Relaxed structures from a DFT study of these cases:
- rutile TiO2 with 1 Ca for Ti and 2 F for O in 8 formula units; lowest arrangement found, stress-free
- anatase TiO2 with 1 Ca for Ti and 2 F for O in 8 formula units; lowest arrangement found, stress-free
- α-PbO2-type TiO2 with 1 Ca for Ti and 2 F for O in 8 formula units; lowest arrangement found, stress-free

They can include metastable forms, forms that only their symmetry keeps from distorting, and reference structures, such as a clean host or a free molecule. Many lattices were held, and may come from another functional. Learned potentials proposed many of the starting structures, and made any amorphous part.

A crystal, started in the rutile structure (CaTi7O14F2), loosely relaxed in PBEsol with the lattice free:
{"group": "Imm2", "cell": {"a": 6.39, "b": 11.951, "c": 7.209}, "sites": [["Ca", "2a", 0, 0, 0.0234], ["F", "4d", 0, 0.2382, 0.318], ["O", "2a", 0, 0, 0.3379], ["O", "2a", 0, 0, 0.6822], ["O", "2b", 0, 0.5, 0.3112], ["O", "2b", 0, 0.5, 0.6565], ["O", "4d", 0, 0.2517, 0.6835], ["O", "8e", 0.1923, 0.3805, 0.0017], ["O", "8e", 0.2089, 0.1505, 0.9828], ["Ti", "2b", 0, 0.5, 0.0582], ["Ti", "4d", 0, 0.1151, 0.5102], ["Ti", "4d", 0, 0.2553, 0.9367], ["Ti", "4d", 0, 0.3757, 0.5035]]}

A crystal, started in the rutile structure (1 Ca, 2 F, 14 O and 7 Ti atoms), loosely relaxed in PBEsol with the lattice free:
24
Lattice="4.7725 4.7708 -0.0185 4.6155 -4.6137 -0.0125 -4.674 -0.0748 -6.0105" pbc="T T T"
O 1.409 -3.191 -6.013
O 3.179 -1.423 -6.023
Ti 0.084 -4.513 -5.941
Ti 2.469 2.475 -4.696
O 3.807 0.998 -4.595
O 0.998 3.812 -4.597
Ti 2.495 -2.399 -4.424
O -0.884 0.926 -4.3
F 0.974 -0.96 -4.248
F 1.436 1.394 -3.062
O 1.414 -3.199 -3.013
O 3.242 -1.371 -3.023
Ti 4.612 -0.002 -3.028
O 3.336 3.321 -3.044
Ti -0.217 -0.09 -2.833
O 5.681 -0.933 -1.848
O 3.73 1.041 -1.78
O 3.696 -3.725 -1.466
Ti 2.16 -2.319 -1.526
O 0.884 -0.867 -1.464
Ti 2.466 2.433 -1.435
O 3.169 -1.435 -0.028
Ca 4.794 0.027 -0.036
O 6.225 1.653 -0.043

A crystal, started in the rutile structure (CaTi7O14F2), loosely relaxed in PBEsol with the lattice free:
{"group": "Imm2", "cell": {"a": 6.428, "b": 12.197, "c": 6.664}, "sites": [["Ca", "2b", 0, 0.5, 0], ["F", "2b", 0, 0.5, 0.3241], ["F", "2b", 0, 0.5, 0.676], ["O", "2a", 0, 0, 0.3108], ["O", "2a", 0, 0, 0.6898], ["O", "4d", 0, 0.2533, 0.6958], ["O", "4d", 0, 0.2534, 0.3044], ["O", "8e", 0.1975, 0.1191, 0.0004], ["O", "8e", 0.2097, 0.353, 0.0001], ["Ti", "2a", 0, 0, 0.0038], ["Ti", "4d", 0, 0.1205, 0.502], ["Ti", "4d", 0, 0.2486, 0.0007], ["Ti", "4d", 0, 0.3575, 0.4999]]}

A crystal, started in the rutile structure (1 Ca, 2 F, 14 O and 7 Ti atoms), loosely relaxed in PBEsol with the lattice free:
24
Lattice="4.6987 4.6854 0.0005 4.6887 -4.6754 -0.0166 -4.6832 -0.016 -5.9877" pbc="T T T"
O 3.303 -1.434 -5.953
Ti 0.048 -4.529 -5.934
O 1.485 -3.232 -5.949
Ti 2.277 -2.202 -4.497
O 0.953 -0.884 -4.509
O -0.813 0.868 -4.489
O 3.924 0.862 -4.494
Ca 2.202 2.136 -4.487
O 0.901 3.846 -4.481
O 1.49 -3.238 -3.051
O 3.274 -1.409 -3.044
Ti 4.897 -0.017 -3.035
Ti -0.238 -0.045 -2.935
O 3.269 3.274 -2.817
F 1.353 1.323 -2.675
Ti 2.314 -2.145 -1.64
O 3.783 -3.781 -1.48
O 0.937 -0.939 -1.505
O 5.61 -0.924 -1.513
O 3.775 0.924 -1.491
Ti 2.535 2.35 -1.35
F 6.059 1.327 -0.319
O 3.287 -1.43 -0.17
Ti 4.538 -0.148 -0.055

A crystal, started in the rutile structure (1 Ca, 2 F, 14 O and 7 Ti atoms), loosely relaxed in PBEsol with the lattice free:
24
Lattice="4.7453 4.7608 -0.0144 4.6124 -4.6275 -0.0211 -4.6559 -0.071 -6.0137" pbc="T T T"
Ti 4.66 0.191 -5.877
O 0.994 -0.969 -4.859
O -0.945 0.947 -4.796
Ti 2.262 -2.391 -4.628
O 3.742 0.965 -4.515
O 0.917 3.789 -4.493
Ti 2.213 2.337 -4.382
O 1.415 -3.201 -3.047
O 3.174 -1.422 -3.029
Ca 0.029 -0.118 -3.045
Ti 4.506 -0.111 -2.952
O 1.46 1.518 -3.032
O 3.172 3.199 -3.038
Ti 2.328 -2.523 -1.595
O 5.548 -0.842 -1.605
O 3.746 0.946 -1.605
Ti 2.438 2.445 -1.516
O 3.645 -3.705 -1.331
F 1.005 -0.973 -1.265
O 6.113 1.558 -0.053
O 3.296 3.293 -0.097
F 3.222 -1.378 -0.045
Ti 4.793 0.212 -0.035
O 1.391 1.411 -0.032

A crystal, started in the rutile structure (1 Ca, 2 F, 14 O and 7 Ti atoms), relaxed in PBEsol with the lattice free:
24
Lattice="4.6321 4.6169 0.0142 4.7154 -4.7004 0.0026 -4.6846 0.0342 -6.0437" pbc="T T T"
O -1.336 -1.413 -5.94
O 1.492 1.386 -5.935
Ti 2.498 2.188 -4.591
Ca 2.543 -2.299 -4.488
F 0.94 -0.892 -4.468
O -0.724 0.787 -4.488
O 3.843 0.841 -4.492
O 0.9 3.768 -4.495
Ti 4.812 -0.069 -3.018
O 1.478 1.398 -3.022
O 3.279 3.193 -3.019
Ti -0.097 0.049 -2.913
O 1.467 -3.296 -2.748
O 3.406 -1.335 -2.675
Ti 2.243 2.331 -1.662
O 3.875 -3.786 -1.496
Ti 2.353 -2.272 -1.494
O 0.971 -0.905 -1.479
O 5.685 -0.961 -1.434
O 3.811 0.937 -1.378
O 1.461 1.395 -0.161
F 3.348 3.33 -0.212
Ti 4.651 0.065 -0.06
Ti 0.261 0.095 -0.001

A crystal, started in the rutile structure (1 Ca, 2 F, 14 O and 7 Ti atoms), relaxed in r2SCAN+rVV10 with the lattice free:
24
Lattice="4.6265 4.6062 0.0132 4.7037 -4.6833 0.0026 -4.6753 0.0317 -6.0615" pbc="T T T"
Ti -4.416 0.129 -6.055
O -1.337 -1.411 -5.961
O 1.492 1.376 -5.958
Ti 2.48 2.19 -4.603
Ca 2.558 -2.264 -4.504
F 0.927 -0.896 -4.487
O -0.724 0.787 -4.5
O 3.83 0.836 -4.51
O 0.897 3.743 -4.509
Ti 4.809 -0.056 -3.017
O 1.48 1.384 -3.029
O 3.274 3.183 -3.029
Ti -0.098 0.044 -2.919
O 1.466 -3.281 -2.776
O 3.397 -1.319 -2.68
Ti 2.244 2.314 -1.661
O 3.864 -3.765 -1.504
Ti 2.354 -2.268 -1.502
O 0.967 -0.905 -1.479
O 5.678 -0.957 -1.442
O 3.811 0.942 -1.382
O 1.462 1.393 -0.15
F 3.344 3.33 -0.226
Ti 4.64 0.065 -0.05

A crystal, started in the rutile structure (1 Ca, 2 F, 14 O and 7 Ti atoms), relaxed in LDA with the lattice free:
24
Lattice="4.5921 4.571 0.0128 4.6524 -4.6312 0.0036 -4.6328 0.0241 -5.998" pbc="T T T"
Ti -4.379 0.121 -5.99
O -1.33 -1.39 -5.897
O 1.473 1.367 -5.895
Ti 2.439 2.195 -4.551
Ca 2.524 -2.238 -4.453
O -0.716 0.785 -4.455
O 3.798 0.836 -4.46
O 0.905 3.696 -4.464
F 0.911 -0.887 -4.441
Ti 4.753 -0.04 -2.995
O 1.462 1.372 -3.001
O 3.248 3.167 -3
Ti -0.092 0.05 -2.888
O 1.455 -3.257 -2.744
O 3.372 -1.308 -2.65
Ti 2.238 2.296 -1.641
O 3.819 -3.72 -1.466
Ti 2.334 -2.252 -1.479
O 0.956 -0.895 -1.473
O 5.623 -0.937 -1.413
O 3.775 0.942 -1.391
F 3.327 3.296 -0.221
Ti 4.6 0.067 -0.058
O 1.463 1.377 -0.147

A crystal, started in the columbite structure (1 Ca, 2 F, 14 O and 7 Ti atoms), loosely relaxed in PBEsol with the lattice free:
24
Lattice="0.0521 -0.0188 4.9701 4.6008 5.5634 0.0272 -4.6429 5.5982 -0.0692" pbc="T T T"
O -1.251 7.751 0.289
O -1.146 2.144 0.429
O -1.004 4.957 0.38
O 3.487 4.939 0.757
Ti -2.096 3.663 1.138
Ti 2.189 3.744 1.138
Ti -0.041 6.639 1.182
Ti -0.072 0.974 1.303
F -3.39 4.958 1.917
O 1.257 2.061 2.118
O 1.046 4.898 2.067
O 1.219 7.717 2.159
F -1.374 8.844 2.685
O -1.027 6.233 2.843
O -1.213 3.487 2.908
O 3.574 6.343 2.942
Ti 0.016 4.659 3.64
Ti -2.398 7.312 3.669
Ti 2.278 7.403 3.718
Ca -0.012 10.076 3.768
O 1.339 3.468 4.497
O 1.093 6.223 4.583
O -3.493 6.295 4.601
O 1.482 8.856 4.735

A crystal, started in the columbite structure (1 Ca, 2 F, 14 O and 7 Ti atoms), loosely relaxed in PBEsol with the lattice free:
24
Lattice="-0.0431 0.0009 4.969 4.6971 5.6513 -0.0387 -4.5769 5.5517 0.041" pbc="T T T"
F -0.888 5.058 0.236
O -1.26 2.013 0.365
O 3.591 4.928 0.377
O -1.214 7.708 0.384
Ti 2.484 3.728 1.18
Ca -2.328 3.829 1.262
Ti 0.071 6.633 1.311
Ti -0.035 0.988 1.35
O 1.056 4.918 2.011
O 1.233 2.16 2.09
O 1.252 7.652 2.076
O -3.778 5.065 2.229
O -1.057 6.215 2.826
O 3.51 6.416 2.849
O -1.228 9.065 2.85
F -1.107 3.463 3.101
Ti 0.293 4.723 3.649
Ti -2.372 7.3 3.741
Ti 0.024 10.237 3.713
Ti 2.299 7.426 3.825
O 1.233 9.012 4.283
O 1.286 3.458 4.501
O 1.09 6.223 4.56
O -3.535 6.206 4.659

A crystal, started in the columbite structure (1 Ca, 2 F, 14 O and 7 Ti atoms), loosely relaxed in PBEsol with the lattice free:
24
Lattice="-0.0187 -0.0231 4.9695 4.6803 5.6212 -0.0431 -4.6186 5.5702 -0.0085" pbc="T T T"
O -0.835 5.086 0.204
F -1.22 2.031 0.348
O 3.604 4.923 0.414
O -1.241 7.723 0.354
Ca -2.306 3.843 1.176
Ti -0.083 6.507 1.197
Ti 2.4 3.766 1.257
Ti 0.074 0.879 1.42
O 1.08 4.88 2.019
O 1.277 7.581 1.988
O 1.274 2.14 2.117
O -3.73 5.068 2.221
O -1.085 6.229 2.771
O -1.241 9.058 2.842
O 3.561 6.36 2.859
F -1.12 3.399 3.048
Ti 2.164 7.416 3.552
Ti -2.356 7.301 3.744
Ti -0.042 10.201 3.726
Ti 0.255 4.68 3.755
O 1.215 8.986 4.238
O 1.318 3.416 4.545
O 1.162 6.223 4.481
O -3.549 6.206 4.647

A crystal, started in the columbite structure (CaTi7O14F2), loosely relaxed in PBEsol with the lattice free:
{"group": "C2", "cell": {"a": 9.205, "b": 11.131, "c": 4.981, "beta": 90.95}, "sites": [["Ca", "2b", 0, 0.4046, 0.5], ["F", "4c", 0.1503, 0.2956, 0.2918], ["O", "4c", 0.1089, 0.9428, 0.8325], ["O", "4c", 0.1136, 0.0616, 0.3276], ["O", "4c", 0.1164, 0.5666, 0.3285], ["O", "4c", 0.1284, 0.446, 0.878], ["O", "4c", 0.1304, 0.6894, 0.8315], ["O", "4c", 0.1334, 0.1952, 0.8129], ["O", "4c", 0.1387, 0.8137, 0.3525], ["Ti", "2a", 0, 0.097, 0], ["Ti", "2a", 0, 0.586, 0], ["Ti", "2b", 0, 0.9255, 0.5], ["Ti", "4c", 0.2355, 0.8405, 0.0297], ["Ti", "4c", 0.2391, 0.6593, 0.5055]]}

A crystal, started in the columbite structure (1 Ca, 2 F, 14 O and 7 Ti atoms), loosely relaxed in PBEsol with the lattice free:
24
Lattice="0.0699 0.0097 4.9867 4.6639 5.5727 0.0754 -4.6198 5.5363 -0.0538" pbc="T T T"
O -1.221 2.124 0.329
O -1.207 7.653 0.39
O -1.121 4.938 0.545
O 3.663 4.925 0.492
Ti -0.005 6.364 1.082
Ti -2.351 3.781 1.183
Ti 0.124 1.022 1.34
Ti 2.515 3.78 1.422
O 1.262 4.984 1.834
F 1.135 7.661 2.039
O -3.574 4.941 2.061
O 1.276 2.197 2.227
O -1.52 3.227 2.699
O -1.029 6.291 2.834
O 3.678 6.234 2.978
O -1.193 9.036 2.989
Ca 0.063 4.422 3.612
Ti -2.118 7.305 3.752
Ti 0.118 10.199 3.84
Ti 2.5 7.386 3.89
O -3.487 6.221 4.597
O 1.137 6.324 4.557
O 1.348 9.027 4.603
F 1.473 3.321 4.798

A crystal, started in the columbite structure (1 Ca, 2 F, 14 O and 7 Ti atoms), relaxed in PBEsol with the lattice free:
24
Lattice="0.0213 0.007 4.9711 4.6946 5.6353 0.0275 -4.6074 5.5631 -0.0119" pbc="T T T"
O -1.192 2.137 0.309
O 3.65 4.946 0.405
O -1.104 7.612 0.415
F -1.187 4.945 0.583
Ti 0.101 1.052 1.28
Ti -2.561 3.649 1.264
Ti 2.412 3.804 1.273
Ti 0.033 6.574 1.427
O 1.161 5.016 1.797
O -3.588 4.93 2.064
O 1.274 7.769 2.084
O 1.276 2.155 2.175
O -1.38 3.292 2.71
O 3.681 6.288 2.899
O -0.996 6.362 2.884
O -1.161 9.099 2.921
Ca 0.079 4.528 3.742
Ti 2.576 7.58 3.699
Ti 0.002 10.234 3.766
Ti -2.263 7.403 3.873
F 1.193 6.394 4.539
O -3.511 6.224 4.614
O 1.359 9.095 4.556
O 1.538 3.305 4.71

A crystal, started in the columbite structure (1 Ca, 2 F, 14 O and 7 Ti atoms), loosely relaxed in r2SCAN+rVV10 with the lattice free:
24
Lattice="0.0241 0.0071 4.9754 4.6827 5.6196 0.0303 -4.6133 5.5622 -0.0144" pbc="T T T"
O -1.191 2.152 0.298
O 3.643 4.948 0.408
O -1.106 7.61 0.414
F -1.195 4.952 0.582
Ti 0.097 1.056 1.272
Ti -2.566 3.65 1.262
Ti 2.405 3.799 1.28
Ti 0.015 6.558 1.427
O 1.157 5.009 1.808
O -3.586 4.934 2.068
O 1.256 7.755 2.087
O 1.268 2.157 2.185
O -1.383 3.285 2.702
O -1.01 6.339 2.888
O 3.662 6.268 2.898
O -1.17 9.079 2.927
Ti 2.561 7.558 3.697
Ca 0.074 4.506 3.752
Ti -0.006 10.22 3.771
Ti -2.26 7.401 3.868
F 1.184 6.373 4.548
O -3.51 6.218 4.616
O 1.343 9.075 4.559
O 1.535 3.292 4.729

A crystal, started in the columbite structure (1 Ca, 2 F, 14 O and 7 Ti atoms), loosely relaxed in LDA with the lattice free:
24
Lattice="0.029 0.0062 4.9326 4.6338 5.5513 0.034 -4.575 5.5029 -0.0199" pbc="T T T"
O -1.191 2.126 0.302
O 3.609 4.889 0.421
O -1.111 7.531 0.412
F -1.183 4.905 0.567
Ti -2.528 3.608 1.243
Ti 0.085 1.031 1.257
Ti 2.381 3.731 1.277
Ti 0.017 6.477 1.407
O 1.138 4.948 1.792
O -3.558 4.879 2.041
O 1.246 7.665 2.075
O 1.265 2.125 2.163
O -1.358 3.259 2.675
O 3.626 6.192 2.881
O -0.999 6.265 2.863
O -1.17 8.97 2.908
Ca 0.08 4.465 3.716
Ti 2.525 7.478 3.666
Ti -0.004 10.113 3.739
Ti -2.242 7.324 3.824
F 1.161 6.305 4.514
O 1.334 8.969 4.514
O -3.49 6.143 4.562
O 1.512 3.256 4.687
